Relaxed structures from a DFT study of these cases:
- an O vacancy near the interface of amorphous SiO2 on amorphous InGaZnO4
- an O vacancy with added H and F near the interface of amorphous SiO2 on amorphous InGaZnO4

They can include metastable forms and reference structures, such as a clean host or a free molecule. Learned potentials proposed many of the starting structures, and made any amorphous part.

A periodic cell (FGa20HIn20O149Si35Zn20, charge +2), relaxed in HSE06:
246
Lattice="11 0 0 0 11 0 0 0 26.3236" pbc="T T T"
O 6.862 4.576 0.022
Si 9.307 10.108 0.099
O 4.704 10.324 0.102
O 7.614 9.994 0.191
O 6.699 1.925 0.424
O 9.756 0.57 0.45
Zn 0.451 5.822 0.549
O 1.557 7.502 0.533
Zn 8.835 2.167 0.555
O 4.633 3.796 0.598
Ga 6.252 0.182 0.705
O 2.146 2.507 0.731
O 2.067 10.431 0.832
In 5.393 5.831 0.938
O 9.552 6.059 1.014
O 6.664 7.474 1.127
O 10.002 9.07 1.168
In 8.636 7.616 1.873
Ga 0.913 8.779 1.876
Zn 3.013 3.886 1.956
O 9.091 3.259 2.137
In 1.885 1.028 2.189
O 1.079 4.769 2.18
O 6.021 10.845 2.479
Zn 4.574 9.448 2.647
O 4.311 5.458 2.704
Ga 10.712 3.65 2.839
O 2.691 8.505 2.836
O 10.973 7.554 3.118
O 5.991 2.896 3.215
O 0.708 10.292 3.162
O 0.493 2.076 3.363
O 3.15 2.563 3.444
Zn 7.851 2.555 3.374
O 3.478 10.976 3.365
O 8.157 8.582 3.643
Zn 3.651 7.045 3.737
Ga 5.543 4.562 3.811
Zn 0.827 5.962 3.825
Zn 7.432 10.353 3.769
O 6.998 5.677 3.926
In 5.01 1.258 4.007
Ga 2.225 9.862 4.147
O 8.545 0.919 4.164
O 5.107 8.302 4.228
O 10.362 4.6 4.464
In 10.616 0.641 4.608
Zn 6.835 7.477 4.784
In 9.948 8.216 4.796
O 2.396 6.193 4.967
Ga 2.487 2.203 5.135
O 6.229 10.976 5.24
In 8.423 5.006 5.337
O 1.672 0.568 5.444
O 4.763 4.61 5.491
O 7.318 3.252 5.608
O 2.533 9.056 5.727
O 10.147 9.972 5.758
O 4.16 1.861 5.917
O 8.601 6.994 5.858
Zn 5.088 9.442 5.883
In 7.927 1.268 6.247
O 10.109 1.912 6.247
O 1.839 3.582 6.228
Zn 10.853 3.711 6.237
Ga 3.113 4.953 6.247
O 0.19 7.129 6.188
Ga 1.931 7.528 6.52
Ga 5.684 3.56 6.749
O 6.198 8.031 6.847
O 9.451 4.827 7.291
In 2.002 10.519 7.278
O 3.135 6.397 7.429
O 6.141 1.86 7.495
Ga 9.977 6.679 7.52
O 4.219 10.19 7.493
Ga 4.504 1.018 7.638
O 6.535 4.959 7.73
Zn 9.881 9.961 7.667
O 7.897 10.669 7.754
Zn 5.297 6.586 7.863
Ga 7.444 8.824 7.933
O 4.003 3.922 7.957
Zn 10.454 1.734 8.239
O 9.169 8.199 8.275
O 1.681 8.621 8.251
O 2.77 1.274 8.374
O 8.565 2.236 8.355
O 0.296 10.993 8.439
Ga 7.987 4.026 8.543
Ga 2.463 3.075 8.571
O 0.635 3.278 8.803
O 0.347 6.193 8.845
Ga 7.028 1.203 9.114
In 2.277 6.953 9.438
O 4.428 7.585 9.38
O 5.133 0.658 9.573
In 4.748 9.611 9.593
Ga 10.801 4.674 9.696
O 6.776 8.884 9.662
O 6.703 3.124 9.796
Zn 5.009 4.069 9.926
O 8.955 4.831 9.938
Zn 0.925 9.567 9.947
O 3.227 3.099 10.384
O 7.743 0.525 10.693
O 2.912 10.045 10.705
In 3.153 1.081 10.828
O 3.401 5.742 10.794
O 6.198 5.694 10.815
O 10.268 10.106 10.817
In 8.312 9.467 10.899
Ga 4.865 6.867 11.083
O 1.384 7.969 11.178
Ga 7.957 5.628 11.339
O 9.778 2.35 11.385
O 0.53 4.865 11.409
In 7.735 2.483 11.502
Zn 2.399 4.325 11.643
Ga 10.507 0.71 11.689
O 8.924 7.131 11.753
O 1.252 1.253 11.857
O 4.768 8.445 12.059
O 5.908 2.421 12.438
In 0.116 6.831 12.368
Zn 10.325 3.756 12.634
O 8.033 4.29 12.631
In 2.709 8.882 12.691
O 7.567 9.408 12.841
O 3.609 1.123 12.923
O 9.909 10.977 13.382
Si 5.092 1.471 13.491
F 4.585 6.087 13.455
O 2.153 6.895 13.531
O 2.838 4.288 13.645
Zn 8.49 7.827 13.597
Ga 5.757 9.13 13.551
O 5.904 0.068 13.664
O 10.386 5.424 13.734
O 10.395 8.316 13.7
Zn 7.886 0.138 13.756
O 1.328 10.108 13.836
In 1.679 1.276 13.92
H 3.47 3.646 14.05
O 10.885 2.541 14.105
Si 3.167 5.853 14.179
Si 10.755 9.803 14.168
O 8.211 1.994 14.284
In 6.742 3.598 14.28
O 6.671 7.756 14.518
O 4.075 9.177 14.517
O 5.024 2.485 14.735
Si 9.596 2.437 15.072
Si 9.842 5.396 15.243
O 6.366 5.206 15.362
O 8.67 6.529 15.396
O 9.165 3.944 15.55
Si 7.021 6.614 15.631
O 3.385 5.836 15.742
O 10.271 9.944 15.711
O 2.169 1.778 15.78
Si 4.111 9.611 16.109
O 0.073 5.644 16.221
O 9.885 1.463 16.306
O 5.402 10.565 16.294
O 2.778 10.373 16.578
O 7.902 10.816 16.558
Si 9.512 10.944 16.738
Si 2.477 0.904 17.085
O 4.358 3.774 17.085
O 6.702 7.13 17.115
O 4.365 8.352 17.063
Si 3.567 5.156 17.218
Si 6.486 0.214 17.285
O 6.265 1.82 17.36
Si 0.546 5.49 17.748
O 2.07 4.946 17.79
O 3.755 1.411 17.946
Si 4.911 2.532 17.947
Si 5.345 7.427 17.95
O 1.247 0.915 18.121
O 4.461 6.096 18.176
O 9.972 10.663 18.242
O 0.475 6.982 18.361
O 10.552 4.487 18.524
O 6.411 10.613 18.777
Si 10.973 0.662 19.056
O 10.107 2.002 19.305
O 5.85 8.11 19.325
O 5.283 3.059 19.429
O 2.536 8.078 19.632
Si 10.336 3.512 19.798
Si 1.084 7.377 19.793
Si 5.854 9.628 19.929
O 4.304 9.904 20.309
O 0.423 0.023 20.451
O 3.118 4.075 20.482
O 1.261 6.018 20.632
O 0.123 8.411 20.568
O 0.66 3.489 20.709
Si 4.689 3.834 20.704
O 9.083 4.032 20.693
O 5.334 5.308 20.912
Si 3.309 8.774 20.881
Si 1.746 4.576 21.14
O 6.683 9.819 21.285
Si 0.632 9.727 21.377
O 4.058 7.599 21.713
O 2.188 9.511 21.779
O 4.926 2.968 22.041
Si 5.033 6.372 22.091
Si 8.795 3.957 22.281
O 6.469 6.974 22.469
O 7.501 3.051 22.569
O 1.894 4.708 22.734
O 10.81 9.891 22.732
O 8.899 8.066 22.845
Si 6.731 10.384 22.817
O 6.051 0.841 22.947
Si 6.079 2.438 23.032
O 10.134 3.419 23.004
O 8.549 5.427 22.963
O 8.311 10.622 23.115
Si 7.875 6.886 23.212
O 4.361 5.544 23.34
Si 9.423 9.502 23.412
Si 2.916 5.049 23.918
O 6.072 9.38 23.874
O 5.742 2.918 24.546
Si 10.546 3.464 24.568
O 0.705 2.376 24.841
O 2.959 3.687 24.81
O 2.375 6.332 24.764
O 7.618 6.917 24.827
O 9.679 9.443 24.998
O 2.937 0.914 25.137
O 2.815 9.088 25.091
O 10.871 4.953 25.166
O 9.107 3.21 25.314
Si 2.215 2.368 25.433
In 6.218 8.437 25.629
In 8.696 5.283 25.67
Si 2.756 7.581 25.722
Si 3.117 10.476 25.908
Si 5.929 3.245 26.112
O 4.311 7.305 26.206

A periodic cell (FGa20HIn20O149Si35Zn20, charge +2), relaxed in HSE06:
246
Lattice="11 0 0 0 11 0 0 0 26.3236" pbc="T T T"
O 6.861 4.583 0.001
Si 9.309 10.114 0.088
O 4.71 10.333 0.085
O 7.617 10.002 0.185
O 9.763 0.575 0.434
O 6.706 1.933 0.424
Zn 8.841 2.171 0.538
Zn 0.452 5.833 0.538
O 1.557 7.515 0.525
O 4.637 3.8 0.588
Ga 6.255 0.189 0.696
O 2.147 2.519 0.719
O 2.074 10.444 0.822
In 5.393 5.835 0.923
O 9.553 6.065 1.002
O 6.663 7.479 1.116
O 10.002 9.078 1.16
Zn 3.011 3.896 1.946
In 8.635 7.623 1.859
Ga 0.911 8.786 1.869
O 9.09 3.27 2.117
In 1.886 1.039 2.176
O 1.078 4.78 2.169
O 6.02 10.852 2.469
Zn 4.573 9.455 2.641
O 4.309 5.466 2.691
Ga 10.71 3.661 2.824
O 2.69 8.514 2.828
O 10.97 7.561 3.102
O 5.988 2.906 3.206
O 0.706 10.3 3.151
O 0.488 2.084 3.344
Zn 7.846 2.558 3.344
O 3.148 2.57 3.429
O 3.479 10.985 3.355
O 8.151 8.588 3.63
Zn 3.649 7.052 3.726
Ga 5.536 4.571 3.804
Zn 0.822 5.97 3.818
Zn 7.431 10.361 3.76
O 6.992 5.683 3.919
In 5.01 1.266 3.996
O 8.539 0.931 4.148
Ga 2.224 9.874 4.136
O 5.106 8.308 4.22
O 10.354 4.607 4.448
In 10.611 0.655 4.594
Zn 6.832 7.483 4.775
In 9.945 8.232 4.775
O 2.392 6.206 4.957
Ga 2.486 2.214 5.121
O 6.228 10.984 5.231
In 8.417 5.005 5.323
O 1.668 0.58 5.429
O 4.752 4.621 5.482
O 7.301 3.258 5.607
O 2.54 9.073 5.718
O 10.131 9.988 5.74
O 8.605 6.997 5.844
O 4.162 1.876 5.905
Zn 5.086 9.449 5.875
In 7.918 1.277 6.236
O 10.1 1.918 6.237
O 1.826 3.595 6.196
Zn 10.847 3.716 6.224
Ga 3.101 4.96 6.241
O 0.19 7.157 6.163
Ga 1.932 7.543 6.502
Ga 5.663 3.559 6.737
O 6.198 8.036 6.841
O 9.447 4.832 7.274
In 1.994 10.534 7.266
O 3.134 6.412 7.414
O 6.13 1.865 7.495
Ga 9.962 6.696 7.481
O 4.226 10.196 7.489
Ga 4.494 1.026 7.632
Zn 9.875 9.973 7.649
O 6.511 4.955 7.73
O 7.888 10.681 7.747
Zn 5.289 6.591 7.851
Ga 7.439 8.836 7.928
O 3.981 3.925 7.951
Zn 10.443 1.742 8.234
O 1.689 8.643 8.241
O 8.553 2.244 8.343
O 9.165 8.213 8.258
O 0.286 0.001 8.43
O 2.762 1.276 8.352
Ga 7.961 4.026 8.535
Ga 2.454 3.067 8.582
O 0.626 3.289 8.788
O 0.342 6.213 8.795
Ga 7.021 1.213 9.108
In 2.268 6.963 9.415
O 4.428 7.584 9.377
O 5.116 0.669 9.582
Ga 10.77 4.703 9.637
In 4.751 9.612 9.579
O 6.78 8.894 9.66
O 6.693 3.116 9.808
Zn 4.999 4.066 9.928
O 8.931 4.851 9.902
Zn 0.929 9.579 9.94
O 3.218 3.096 10.391
O 7.716 0.526 10.686
O 2.95 10.054 10.737
O 3.369 5.727 10.763
O 6.187 5.675 10.818
O 10.284 10.127 10.829
In 3.216 1.088 10.88
In 8.323 9.489 10.893
Ga 4.842 6.838 11.071
O 1.399 7.983 11.151
Ga 7.952 5.629 11.322
O 9.768 2.332 11.374
O 0.458 4.9 11.359
In 7.716 2.462 11.524
Zn 2.315 4.328 11.59
Ga 10.551 0.727 11.706
O 8.935 7.12 11.743
O 1.296 1.269 11.879
O 4.779 8.374 12.09
In 0.115 6.862 12.333
O 5.905 2.478 12.508
Zn 10.226 3.803 12.58
O 8.084 4.293 12.616
In 2.737 8.903 12.696
O 7.627 9.388 12.844
O 3.663 1.144 12.982
O 9.962 0.009 13.404
F 4.403 5.723 13.373
Ga 5.792 9.111 13.53
O 5.962 0.027 13.561
Si 5.158 1.447 13.554
O 2.332 4.367 13.649
O 2.154 7.007 13.566
Zn 8.522 7.811 13.593
O 10.44 5.447 13.741
O 10.42 8.338 13.681
Zn 7.93 0.123 13.779
O 1.367 10.127 13.845
In 1.75 1.289 13.94
O 10.973 2.653 14.087
H 1.483 4.141 14.069
O 8.302 2 14.222
Si 3.019 5.815 14.173
Si 10.797 9.814 14.17
In 6.776 3.569 14.323
O 6.676 7.725 14.487
O 4.117 9.209 14.506
O 5.277 2.266 14.909
Si 9.665 2.458 15.03
Si 9.862 5.407 15.238
O 6.376 5.204 15.346
O 8.687 6.533 15.391
O 9.184 3.949 15.529
Si 7.03 6.608 15.617
O 3.329 5.792 15.72
O 10.309 9.934 15.714
O 2.152 1.808 15.817
Si 4.149 9.632 16.095
O 0.104 5.626 16.212
O 9.966 1.469 16.251
O 5.452 10.57 16.283
O 7.945 10.859 16.514
O 2.817 10.401 16.559
Si 9.557 10.965 16.711
O 4.382 8.365 17.047
Si 2.502 0.917 17.1
O 4.389 3.763 17.071
O 6.709 7.131 17.098
Si 3.569 5.128 17.195
Si 6.533 0.217 17.279
O 6.32 1.815 17.434
Si 0.57 5.488 17.747
O 2.08 4.907 17.794
Si 5.347 7.423 17.93
O 3.789 1.413 17.952
Si 4.946 2.534 17.951
O 4.456 6.095 18.133
O 1.288 0.902 18.157
O 9.988 10.693 18.224
O 0.523 6.99 18.335
O 10.546 4.52 18.525
O 6.481 10.559 18.749
Si 10.984 0.681 19.057
O 10.122 2.029 19.276
O 5.848 8.085 19.317
O 5.293 3.084 19.432
O 2.569 8.093 19.616
Si 10.333 3.533 19.791
Si 1.118 7.393 19.772
Si 5.887 9.608 19.909
O 4.341 9.918 20.284
O 0.386 0.048 20.469
O 3.115 4.069 20.485
O 0.152 8.429 20.538
O 1.285 6.036 20.616
O 0.653 3.513 20.705
Si 4.689 3.848 20.704
O 9.076 4.039 20.686
O 5.318 5.329 20.905
Si 3.334 8.801 20.863
Si 1.749 4.59 21.135
O 6.708 9.8 21.271
Si 0.643 9.741 21.365
O 4.067 7.632 21.717
O 2.208 9.553 21.743
O 4.933 2.983 22.042
Si 5.031 6.392 22.087
Si 8.796 3.962 22.276
O 6.473 6.98 22.462
O 7.507 3.053 22.567
O 1.89 4.728 22.729
O 10.836 9.866 22.734
O 8.908 8.064 22.834
Si 6.752 10.384 22.796
O 6.066 0.84 22.912
Si 6.085 2.435 23.022
O 10.14 3.428 22.992
O 8.549 5.43 22.963
O 8.333 10.625 23.092
Si 7.878 6.892 23.206
O 4.359 5.564 23.335
Si 9.436 9.499 23.401
Si 2.915 5.064 23.911
O 6.093 9.39 23.863
O 5.745 2.9 24.541
Si 10.551 3.473 24.557
O 0.71 2.385 24.828
O 2.962 3.699 24.799
O 2.372 6.344 24.76
O 7.622 6.927 24.82
O 9.678 9.443 24.99
O 2.944 0.926 25.126
O 2.817 9.1 25.081
O 10.875 4.96 25.157
O 9.111 3.216 25.3
Si 2.22 2.38 25.422
In 6.22 8.446 25.619
In 8.698 5.288 25.658
Si 2.757 7.594 25.715
Si 3.122 10.488 25.897
Si 5.932 3.247 26.101
O 4.312 7.316 26.197
